Relaxed point defects in Ti4N5 (I4/m)

Each is one defect in a periodic cell, named by the atoms that it adds and removes. Nearby atoms may have rearranged, and its site needn't be the most stable one. Unless it was free, the lattice is the bulk crystal's, which may come from another functional.

Cu in place of one Ti atom (CuN40Ti31), relaxed in r2SCAN:
72
Lattice="-6.6548 6.6548 0 -6.6548 -6.6548 0 6.6548 0 8.2663" pbc="T T T"
Cu -6.013 -4.938 0.005
N -7.886 -4.034 0.001
N -5.41 -2.449 0.001
Ti -7.294 -1.904 0.001
N -9.221 -1.24 0.001
N -2.618 -1.219 0.001
Ti -11.483 -0.667 0.001
Ti -4.657 -0.669 0.001
N -6.657 0.031 0.001
Ti -8.581 0.673 0.001
Ti -1.821 0.675 0.002
N -10.635 1.196 0.001
N -4.057 1.267 0.001
Ti -5.972 1.893 0.001
N -7.884 2.577 0.001
N -5.422 4.05 0.001
Ti -7.362 4.68 0.001
N -6.704 6.479 0.002
Ti -4.063 -5.253 1.987
N -3.333 -3.322 2.04
Ti -5.252 -2.649 2.05
Ti -9.293 -1.402 2.049
Ti -1.36 2.645 2.018
N -7.38 -2.09 2.068
N -0.744 -2.115 2.079
Ti -2.64 -1.393 2.067
N -4.548 -0.706 2.073
N -8.766 0.731 2.074
N -2.071 0.739 2.057
Ti -3.989 1.43 2.06
N -5.9 2.107 2.058
Ti -8.098 2.644 2.076
N -3.317 3.338 2.066
Ti -5.245 4.011 2.07
N -4.567 5.941 2.051
N -5.904 -4.51 2.165
N -4.046 -5.423 4.148
N -1.228 -4.069 4.116
N -5.419 -2.563 4.145
Ti -7.328 -1.889 4.14
Ti -0.673 -1.889 4.128
N -2.608 -1.224 4.135
Ti -4.694 -0.691 4.119
Ti 1.961 -0.69 4.15
N -6.658 0.001 4.128
N -0.004 0.001 4.14
Ti -8.605 0.709 4.13
Ti -1.952 0.709 4.139
N -4.046 1.232 4.121
Ti -5.974 1.89 4.127
Ti 0.681 1.89 4.142
N -5.418 4.092 4.123
N -2.608 5.431 4.133
N -1.228 2.586 4.152
N -5.904 2.146 6.103
N -2.07 -5.916 6.212
N -3.318 -3.317 6.203
Ti -5.245 -2.644 6.199
Ti 1.404 -2.649 6.218
N -0.725 -2.09 6.2
Ti -2.639 -1.404 6.219
N -4.567 -0.714 6.218
N 2.107 -0.706 6.195
N -2.111 0.731 6.195
Ti 2.667 1.432 6.208
N 0.755 2.107 6.211
Ti -1.444 2.645 6.192
N -3.332 3.333 6.228
N -0.744 4.54 6.189
Ti -2.639 5.263 6.201
Ti -1.356 -4.011 6.253
Ti -4.064 1.401 6.283

Cu in place of one N atom (CuN39Ti32), relaxed in r2SCAN:
72
Lattice="-6.6548 6.6548 0 -6.6548 -6.6548 0 6.6548 0 8.2663" pbc="T T T"
Cu 0.005 0.003 1.387
Ti -3.988 -5.204 2.056
N -5.931 -4.584 2.052
N -3.324 -3.326 2.057
Ti -5.296 -2.614 2.068
N -7.367 -2.084 2.053
N -0.717 -2.067 2.052
Ti -9.268 -1.353 2.068
Ti -2.66 -1.448 2.055
N -4.565 -0.714 2.053
N -8.738 0.718 2.053
N -2.065 0.723 2.052
Ti -4.035 1.357 2.068
N -5.936 2.088 2.053
Ti -8.006 2.618 2.068
Ti -1.446 2.665 2.055
N -3.324 3.329 2.057
Ti -5.202 3.994 2.055
N -4.582 5.936 2.052
N -4.041 -5.405 4.108
N -1.227 -4.043 4.125
N -5.42 -2.608 4.125
Ti -7.348 -1.918 4.123
Ti -0.686 -1.936 4.122
N -2.607 -1.246 4.108
Ti -4.731 -0.695 4.123
Ti 1.941 -0.687 4.122
N -6.651 0.002 4.123
N 0.003 0.002 4.099
Ti -8.571 0.699 4.123
Ti -1.934 0.691 4.121
N -4.042 1.233 4.125
Ti -5.954 1.922 4.123
Ti 0.693 1.94 4.122
N -1.244 2.612 4.108
N -5.404 4.047 4.108
N -2.606 5.426 4.125
N -2.08 -5.931 6.196
Ti -1.386 -4.016 6.18
N -3.324 -3.325 6.17
Ti -5.262 -2.635 6.18
Ti 1.42 -2.621 6.155
N -0.712 -2.087 6.178
Ti -2.619 -1.414 6.154
N -4.568 -0.72 6.196
N 2.093 -0.713 6.177
N -2.086 0.717 6.177
Ti -4.014 1.391 6.18
Ti 2.626 1.418 6.155
N -5.93 2.085 6.196
N 0.718 2.091 6.177
Ti -1.412 2.624 6.154
N -3.324 3.329 6.17
N -0.718 4.573 6.196
Ti -2.633 5.268 6.18
Ti 0.768 -4.516 8.227
N -1.215 -4.073 8.243
N 1.256 -2.617 8.25
Ti -0.689 -1.891 8.242
N -2.616 -1.25 8.25
N 4.078 -1.216 8.243
Ti -4.514 -0.763 8.227
Ti 1.897 -0.69 8.242
N 0.003 0.002 8.242
Ti -1.89 0.694 8.242
Ti 4.521 0.767 8.227
N -4.071 1.22 8.243
N 2.623 1.254 8.25
Ti 0.695 1.895 8.242
N -1.249 2.621 8.25
N 1.222 4.077 8.243
Ti -0.762 4.519 8.227

Li in place of one Ti atom (LiN40Ti31), relaxed in r2SCAN:
72
Lattice="-6.6548 6.6548 0 -6.6548 -6.6548 0 6.6548 0 8.2663" pbc="T T T"
Li -5.941 -4.684 0.001
N -7.881 -4.039 0.001
N -5.405 -2.493 0.001
Ti -7.324 -1.997 0.001
N -9.205 -1.251 0.001
N -2.602 -1.217 0.001
Ti -4.721 -0.665 0.001
Ti -11.518 -0.625 0.001
N -6.64 0.029 0.001
Ti -8.581 0.659 0.001
Ti -1.807 0.686 0.001
N -10.654 1.182 0.001
N -4.064 1.261 0.001
Ti -5.981 1.891 0.001
N -7.888 2.578 0.001
N -5.433 4.071 0.001
Ti -7.364 4.688 0.001
N -6.698 6.53 0.001
Ti -4.062 -5.264 1.993
N -3.333 -3.327 2.042
Ti -5.242 -2.663 2.041
Ti -9.29 -1.407 2.047
Ti -1.332 2.625 2.026
N -7.382 -2.096 2.071
N -0.75 -2.111 2.074
Ti -2.64 -1.38 2.06
N -4.549 -0.719 2.071
N -8.764 0.725 2.07
N -2.075 0.735 2.061
Ti -3.988 1.442 2.052
N -5.901 2.11 2.057
Ti -8.102 2.644 2.071
N -3.327 3.336 2.063
Ti -5.235 4.014 2.06
N -4.564 5.937 2.056
N -5.902 -4.522 2.156
N -4.048 -5.427 4.145
N -1.226 -4.067 4.119
N -5.422 -2.566 4.149
Ti -7.334 -1.911 4.136
Ti -0.68 -1.911 4.133
N -2.602 -1.228 4.134
Ti -4.715 -0.688 4.117
N -6.653 -0.001 4.123
N 0.002 -0.001 4.146
Ti -8.606 0.702 4.13
Ti -1.951 0.702 4.139
N -4.048 1.228 4.124
Ti -5.969 1.894 4.125
Ti 0.686 1.894 4.144
N -1.226 2.588 4.149
N -5.422 4.088 4.12
N -2.602 5.427 4.134
Ti 1.94 -0.688 4.152
N -5.902 2.133 6.112
N -2.075 -5.92 6.208
Ti -1.331 -4.03 6.244
N -3.327 -3.319 6.206
Ti 1.413 -2.664 6.228
Ti -5.235 -2.641 6.209
N -0.728 -2.096 6.198
Ti -2.635 -1.407 6.222
N -4.564 -0.718 6.212
N 2.106 -0.72 6.198
N -2.109 0.725 6.199
Ti 2.667 1.442 6.217
N 0.754 2.11 6.211
Ti -1.447 2.644 6.198
N -3.333 3.328 6.227
N -0.75 4.544 6.195
Ti -2.64 5.275 6.209
Ti -4.062 1.391 6.276

Li in place of one N atom (LiN39Ti32), relaxed in r2SCAN:
72
Lattice="-6.6548 6.6548 0 -6.6548 -6.6548 0 6.6548 0 8.2663" pbc="T T T"
Ti -3.993 -5.218 2.037
N -5.946 -4.607 2.02
N -3.324 -3.325 2.048
N -7.359 -2.086 2.043
N -0.702 -2.044 2.02
Ti -2.655 -1.433 2.036
N -4.564 -0.706 2.043
N -8.739 0.71 2.043
N -2.042 0.707 2.02
N -5.944 2.09 2.043
Ti -1.431 2.66 2.037
N -3.324 3.329 2.048
Ti -5.217 3.999 2.037
N -4.606 5.952 2.02
Ti -5.289 -2.606 2.091
Ti -9.26 -1.361 2.091
Li 0.004 0.002 2.123
Ti -4.043 1.365 2.091
Ti -8.014 2.61 2.091
N -4.044 -5.397 4.099
N -1.227 -4.03 4.117
N -5.421 -2.621 4.117
Ti -0.682 -1.955 4.112
Ti -7.355 -1.911 4.108
N -2.603 -1.254 4.099
Ti -4.739 -0.702 4.108
Ti 1.961 -0.684 4.112
N -6.651 0.002 4.111
N 0.003 0.002 4.087
Ti -8.564 0.706 4.108
Ti -1.954 0.688 4.112
N -4.029 1.233 4.117
Ti -5.947 1.915 4.108
Ti 0.689 1.959 4.112
N -1.252 2.609 4.099
N -5.395 4.05 4.099
N -2.619 5.426 4.117
Ti 1.467 -2.623 6.123
Ti -2.621 -1.461 6.123
Ti 2.628 1.465 6.123
Ti -1.46 2.626 6.123
N -2.086 -5.93 6.192
Ti -1.33 -4.038 6.163
N -3.324 -3.325 6.156
Ti -5.317 -2.614 6.163
N -0.712 -2.091 6.169
N -4.561 -0.721 6.192
N 2.096 -0.714 6.169
N -2.089 0.718 6.169
Ti -4.036 1.336 6.163
N -5.929 2.092 6.192
N 0.719 2.095 6.169
N -3.324 3.329 6.156
N -0.719 4.567 6.192
Ti -2.612 5.323 6.163
Ti 0.816 -4.426 8.226
N -1.181 -4.113 8.242
N 1.277 -2.602 8.232
Ti -0.68 -1.877 8.237
N -2.6 -1.271 8.232
N 4.118 -1.183 8.242
Ti -4.425 -0.811 8.226
Ti 1.882 -0.681 8.237
N 0.003 0.002 8.233
Ti -1.876 0.685 8.237
Ti 4.432 0.815 8.226
N -4.111 1.187 8.242
N 2.607 1.275 8.232
Ti 0.687 1.881 8.237
N -1.27 2.606 8.232
N 1.189 4.117 8.242
Ti -0.809 4.43 8.226

W in place of one Ti atom (N40Ti31W), relaxed in r2SCAN:
72
Lattice="-6.6548 6.6548 0 -6.6548 -6.6548 0 6.6548 0 8.2663" pbc="T T T"
N -6.628 -6.611 0
W -5.984 -4.876 0
N -7.899 -4.056 0
N -5.421 -2.609 0
Ti -7.329 -1.876 0
N -9.27 -1.238 0
N -2.606 -1.233 0
Ti -11.248 -0.766 0
Ti -4.744 -0.685 0
N -6.652 0.002 0
Ti -8.59 0.719 0
Ti -2.086 0.724 0
N -10.661 1.238 0
N -4.04 1.243 0
Ti -5.96 1.929 0
N -7.892 2.631 0
N -5.405 4.041 0
Ti -7.362 4.664 0
N -5.956 -4.573 2.05
Ti -4.014 -5.255 2.057
N -3.334 -3.327 2.062
Ti -5.237 -2.629 2.069
N -7.379 -2.093 2.06
N -0.713 -2.076 2.063
Ti -9.283 -1.407 2.097
Ti -2.638 -1.391 2.062
N -4.57 -0.723 2.068
N -8.729 0.726 2.079
N -2.098 0.723 2.058
Ti -4.028 1.408 2.103
N -5.936 2.091 2.073
Ti -8.057 2.639 2.079
Ti -1.412 2.642 2.064
N -3.325 3.329 2.083
Ti -5.261 4.016 2.067
N -4.554 5.933 2.063
N -4.046 -5.419 4.136
N -1.241 -4.045 4.128
N -5.419 -2.607 4.123
Ti -7.34 -1.925 4.148
Ti -0.685 -1.925 4.119
N -2.601 -1.237 4.132
Ti -4.737 -0.686 4.143
Ti 1.918 -0.686 4.123
N -6.65 0.004 4.146
N 0.005 0.004 4.12
Ti -8.579 0.694 4.13
Ti -1.925 0.694 4.137
N -4.046 1.236 4.131
Ti 0.688 1.93 4.115
N -1.241 2.609 4.139
N -5.419 4.048 4.144
N -2.601 5.418 4.135
Ti -5.967 1.93 4.151
N -2.098 -5.931 6.208
Ti -1.412 -4.013 6.202
N -3.325 -3.326 6.183
Ti -5.261 -2.639 6.199
Ti 1.418 -2.629 6.197
N -0.724 -2.093 6.206
Ti -2.628 -1.407 6.169
N -4.554 -0.722 6.204
N 2.085 -0.723 6.198
N -2.074 0.726 6.187
Ti -4.014 1.4 6.209
Ti 2.627 1.408 6.164
N -5.956 2.082 6.216
N 0.719 2.091 6.193
Ti -1.402 2.639 6.187
N -3.334 3.328 6.205
N -0.713 4.579 6.203
Ti -2.638 5.263 6.204

W in place of one N atom (N39Ti32W), relaxed in r2SCAN:
72
Lattice="-6.6548 6.6548 0 -6.6548 -6.6548 0 6.6548 0 8.2663" pbc="T T T"
Ti -3.948 -5.19 2.046
N -5.985 -4.657 2.033
N -3.324 -3.326 2.045
Ti -5.299 -2.662 2.05
N -7.384 -2.078 2.042
N -0.663 -1.994 2.033
Ti -2.7 -1.462 2.045
Ti -9.315 -1.352 2.049
N -4.571 -0.731 2.042
W 0.003 0.002 2.013
N -8.731 0.735 2.042
N -1.992 0.668 2.033
Ti -3.988 1.356 2.049
N -5.919 2.082 2.042
Ti -8.003 2.665 2.049
Ti -1.459 2.704 2.046
N -3.324 3.33 2.045
Ti -5.188 3.954 2.046
N -4.656 5.99 2.033
N -4.034 -5.403 4.091
N -1.223 -4.036 4.123
N -5.425 -2.615 4.123
Ti -0.71 -1.993 4.148
Ti -7.363 -1.908 4.108
N -2.614 -1.248 4.09
Ti -4.74 -0.71 4.108
Ti 1.999 -0.711 4.148
N -6.651 0.002 4.101
N 0.003 0.002 4.104
Ti -8.563 0.714 4.108
Ti -1.992 0.714 4.148
N -4.034 1.228 4.123
Ti -5.94 1.913 4.108
Ti 0.716 1.997 4.149
N -1.246 2.619 4.09
N -5.402 4.039 4.091
N -2.613 5.431 4.123
N -2.072 -5.935 6.185
Ti -1.398 -4.009 6.176
N -3.324 -3.325 6.168
Ti -5.25 -2.642 6.176
Ti 1.418 -2.63 6.154
N -0.711 -2.084 6.175
Ti -2.629 -1.413 6.155
N -4.576 -0.715 6.185
N 2.089 -0.713 6.175
N -2.083 0.717 6.175
Ti -4.008 1.403 6.176
Ti 2.636 1.416 6.155
N -5.934 2.078 6.185
N 0.718 2.088 6.175
Ti -1.411 2.635 6.155
N -3.324 3.33 6.168
N -0.714 4.581 6.185
Ti -2.64 5.255 6.176
Ti 0.751 -4.532 8.191
N -1.225 -4.067 8.231
N 1.245 -2.628 8.247
Ti -0.702 -1.889 8.232
N -2.627 -1.24 8.247
N 4.073 -1.227 8.231
Ti -4.531 -0.745 8.192
Ti 1.894 -0.703 8.232
N 0.003 0.002 8.24
Ti -1.887 0.707 8.232
Ti 4.537 0.749 8.192
N -4.066 1.231 8.231
N 2.634 1.243 8.247
Ti 0.709 1.894 8.232
N -1.238 2.633 8.247
N 1.232 4.071 8.231
Ti -0.744 4.536 8.192

Mg in place of one Ti atom (MgN40Ti31), relaxed in r2SCAN:
72
Lattice="-6.6548 6.6548 0 -6.6548 -6.6548 0 6.6548 0 8.2663" pbc="T T T"
Mg -5.946 -4.698 0
N -7.912 -4.045 0
N -5.416 -2.53 0
Ti -7.333 -1.933 0
N -9.234 -1.246 0
N -2.609 -1.229 0
Ti -11.458 -0.663 0
Ti -4.71 -0.691 0
N -6.647 0.008 0
Ti -8.618 0.684 0
Ti -1.878 0.687 0
N -10.652 1.191 0
N -4.057 1.242 0
Ti -5.986 1.88 0
N -7.887 2.575 0
N -5.422 4.06 0
Ti -7.345 4.725 0
N -6.682 6.554 0
Ti -4.034 -5.258 2.043
Ti -1.412 2.649 2.04
N -5.898 -4.53 2.133
N -3.328 -3.327 2.058
Ti -5.249 -2.653 2.066
N -7.387 -2.089 2.073
N -0.742 -2.109 2.071
Ti -9.289 -1.383 2.057
Ti -2.639 -1.398 2.065
N -4.557 -0.717 2.071
N -8.755 0.718 2.072
N -2.085 0.729 2.062
Ti -4.013 1.402 2.057
N -5.915 2.099 2.061
Ti -8.078 2.641 2.068
N -3.328 3.328 2.066
Ti -5.233 4.005 2.062
N -4.565 5.933 2.064
N -4.047 -5.425 4.137
N -1.231 -4.063 4.126
N -5.42 -2.577 4.143
Ti -7.337 -1.91 4.134
Ti -0.682 -1.91 4.132
N -2.607 -1.233 4.131
Ti -4.711 -0.692 4.128
Ti 1.944 -0.692 4.138
N -6.657 0 4.133
N -0.002 0 4.134
Ti -8.599 0.697 4.138
Ti -1.944 0.697 4.128
N -4.047 1.23 4.129
Ti -5.98 1.893 4.137
Ti 0.675 1.893 4.13
N -1.231 2.592 4.14
N -5.42 4.078 4.123
N -2.607 5.422 4.135
N -5.898 2.125 6.133
N -2.085 -5.925 6.204
Ti -1.412 -4.006 6.227
N -3.328 -3.327 6.2
Ti -5.233 -2.65 6.204
Ti 1.406 -2.653 6.2
N -0.732 -2.089 6.193
Ti -2.634 -1.383 6.21
N -4.565 -0.722 6.203
N 2.098 -0.717 6.195
N -2.101 0.718 6.194
Ti -4.034 1.397 6.223
Ti 2.642 1.402 6.209
N 0.74 2.099 6.205
Ti -1.424 2.641 6.198
N -3.328 3.328 6.208
N -0.742 4.546 6.195
Ti -2.639 5.257 6.202

Mg in place of one N atom (MgN39Ti32), relaxed in r2SCAN:
72
Lattice="-6.6548 6.6548 0 -6.6548 -6.6548 0 6.6548 0 8.2663" pbc="T T T"
Ti -3.965 -5.178 2.05
N -5.945 -4.616 2.032
N -3.324 -3.325 2.048
N -7.364 -2.08 2.044
N -0.703 -2.035 2.032
Ti -2.683 -1.473 2.05
N -4.569 -0.71 2.044
Mg 0.004 0.002 1.973
N -8.733 0.714 2.044
N -2.033 0.708 2.032
N -5.939 2.084 2.044
Ti -1.471 2.689 2.05
N -3.324 3.329 2.048
Ti -5.177 3.97 2.05
N -4.614 5.95 2.032
Ti -5.327 -2.613 2.062
Ti -9.267 -1.322 2.062
Ti -4.036 1.326 2.062
Ti -7.976 2.617 2.062
N -4.037 -5.398 4.099
N -1.225 -4.029 4.121
N -5.423 -2.622 4.121
Ti -0.694 -1.974 4.136
Ti -7.359 -1.91 4.111
N -2.611 -1.253 4.099
Ti -4.74 -0.706 4.111
Ti 1.979 -0.695 4.136
N -6.651 0.002 4.108
N 0.003 0.002 4.063
Ti -8.563 0.71 4.111
Ti -1.972 0.699 4.136
N -4.027 1.23 4.121
Ti -5.943 1.913 4.111
Ti 0.7 1.978 4.136
N -1.251 2.617 4.099
N -5.397 4.042 4.099
N -2.621 5.429 4.121
N -2.081 -5.93 6.184
Ti -1.372 -4.024 6.166
N -3.324 -3.325 6.166
Ti -5.276 -2.627 6.166
Ti 1.433 -2.626 6.152
N -0.709 -2.086 6.17
Ti -2.624 -1.428 6.152
N -4.567 -0.721 6.184
N 2.091 -0.71 6.17
N -2.084 0.714 6.17
Ti -4.022 1.377 6.166
Ti 2.631 1.432 6.152
N -5.929 2.086 6.184
N 0.715 2.09 6.17
Ti -1.426 2.629 6.152
N -3.324 3.329 6.166
N -0.719 4.573 6.184
Ti -2.626 5.282 6.166
Ti 0.78 -4.495 8.212
N -1.207 -4.084 8.24
N 1.258 -2.618 8.237
Ti -0.692 -1.888 8.235
N -2.616 -1.253 8.237
N 4.089 -1.209 8.24
Ti -4.493 -0.774 8.212
Ti 1.894 -0.693 8.235
N 0.003 0.002 8.233
Ti -1.887 0.697 8.235
Ti 4.5 0.778 8.212
N -4.083 1.213 8.24
N 2.623 1.257 8.237
Ti 0.699 1.892 8.235
N -1.251 2.622 8.237
N 1.214 4.088 8.24
Ti -0.773 4.499 8.212

Mo in place of one Ti atom (MoN40Ti31), relaxed in r2SCAN:
72
Lattice="-6.6548 6.6548 0 -6.6548 -6.6548 0 6.6548 0 8.2663" pbc="T T T"
Mo -5.937 -4.707 0.002
N -7.956 -3.993 0.001
N -5.399 -2.611 0.001
Ti -7.357 -1.93 0.001
N -9.236 -1.24 0.001
N -2.617 -1.229 0.001
Ti -4.723 -0.701 0.001
Ti -11.408 -0.649 0.001
N -6.644 0.002 0.001
Ti -8.626 0.692 0.001
Ti -1.885 0.7 0.001
N -4.059 1.227 0.001
N -10.603 1.254 0.001
Ti -5.983 1.875 0.001
N -7.877 2.591 0.001
N -5.408 4.055 0.001
Ti -7.318 4.764 0.001
N -6.654 6.646 0.001
Ti -4.035 -5.27 2.031
Ti -2.64 -1.397 2.048
Ti -5.237 4.011 2.045
N -5.963 -4.594 2.109
N -3.329 -3.321 2.051
Ti -5.236 -2.649 2.051
N -7.376 -2.097 2.065
N -0.726 -2.091 2.063
Ti -9.295 -1.407 2.084
N -4.557 -0.724 2.078
N -8.737 0.723 2.085
N -2.084 0.731 2.058
Ti -4.006 1.414 2.071
N -5.915 2.1 2.058
Ti -8.068 2.646 2.059
Ti -1.372 2.634 2.053
N -3.331 3.334 2.076
N -4.555 5.943 2.058
N -4.047 -5.424 4.147
N -1.234 -4.054 4.112
N -5.424 -2.601 4.136
Ti -0.68 -1.915 4.115
N -2.592 -1.232 4.136
Ti -4.743 -0.682 4.117
N -6.65 -0.007 4.135
N 0.005 -0.007 4.134
Ti -8.576 0.694 4.118
N -4.047 1.231 4.122
Ti 0.701 1.95 4.111
N -5.424 4.054 4.132
N -2.593 5.423 4.133
Ti -7.335 -1.916 4.154
Ti 1.912 -0.683 4.152
Ti -1.922 0.694 4.151
Ti -5.953 1.95 4.158
N -1.234 2.601 4.157
N -2.084 -5.924 6.211
Ti -1.373 -4.02 6.214
N -3.331 -3.321 6.193
Ti -5.237 -2.644 6.224
Ti 1.42 -2.649 6.217
N -0.722 -2.097 6.204
Ti -2.641 -1.407 6.184
N -4.555 -0.712 6.211
N 2.097 -0.724 6.191
N -2.082 0.723 6.184
Ti -4.035 1.385 6.237
Ti 2.649 1.413 6.198
N -5.963 2.061 6.161
N 0.74 2.1 6.211
Ti -1.413 2.646 6.21
N -3.329 3.334 6.218
N -0.726 4.564 6.206
Ti -2.64 5.258 6.22

Mo in place of one N atom (MoN39Ti32), relaxed in r2SCAN:
72
Lattice="-6.6548 6.6548 0 -6.6548 -6.6548 0 6.6548 0 8.2663" pbc="T T T"
Ti -3.97 -5.218 2.043
N -5.973 -4.623 2.033
N -3.324 -3.325 2.046
N -7.388 -2.078 2.042
N -0.675 -2.028 2.034
Ti -2.679 -1.434 2.042
N -4.571 -0.734 2.042
Mo 0.005 0.003 2.01
N -8.731 0.738 2.042
N -2.026 0.681 2.034
N -5.915 2.082 2.042
Ti -1.433 2.685 2.043
N -3.324 3.329 2.046
Ti -5.217 3.975 2.042
N -4.621 5.978 2.033
Ti -5.277 -2.658 2.052
Ti -9.311 -1.371 2.052
Ti -3.993 1.377 2.052
Ti -8.025 2.66 2.052
N -4.035 -5.405 4.092
N -1.225 -4.042 4.12
N -5.423 -2.609 4.12
Ti -0.705 -1.977 4.138
Ti -7.358 -1.913 4.109
N -2.613 -1.246 4.092
Ti -4.737 -0.704 4.109
Ti 1.982 -0.707 4.138
N -6.651 0.002 4.104
N 0.003 0.002 4.133
Ti -8.567 0.709 4.109
Ti -1.975 0.711 4.138
N -4.04 1.23 4.12
Ti -5.945 1.917 4.109
Ti 0.712 1.981 4.139
N -1.244 2.618 4.092
N -5.404 4.041 4.092
N -2.608 5.428 4.12
Ti 1.42 -2.628 6.149
Ti -2.626 -1.414 6.149
Ti 2.633 1.417 6.149
Ti -1.412 2.632 6.149
N -2.073 -5.935 6.186
Ti -1.395 -4.011 6.178
N -3.324 -3.326 6.166
Ti -5.253 -2.64 6.178
N -0.714 -2.088 6.176
N -4.574 -0.716 6.186
N 2.093 -0.715 6.176
N -2.086 0.719 6.175
Ti -4.009 1.401 6.178
N -5.933 2.079 6.186
N 0.72 2.092 6.176
N -3.324 3.329 6.166
N -0.715 4.58 6.186
Ti -2.638 5.259 6.178
Ti 0.754 -4.527 8.198
N -1.223 -4.07 8.228
N 1.248 -2.626 8.247
Ti -0.696 -1.888 8.232
N -2.625 -1.243 8.247
N 4.075 -1.224 8.228
Ti -4.525 -0.748 8.198
Ti 1.894 -0.698 8.233
N 0.004 0.002 8.239
Ti -1.887 0.702 8.232
Ti 4.532 0.752 8.199
N -4.068 1.228 8.228
N 2.632 1.246 8.247
Ti 0.703 1.892 8.232
N -1.241 2.63 8.247
N 1.229 4.074 8.228
Ti -0.747 4.531 8.199
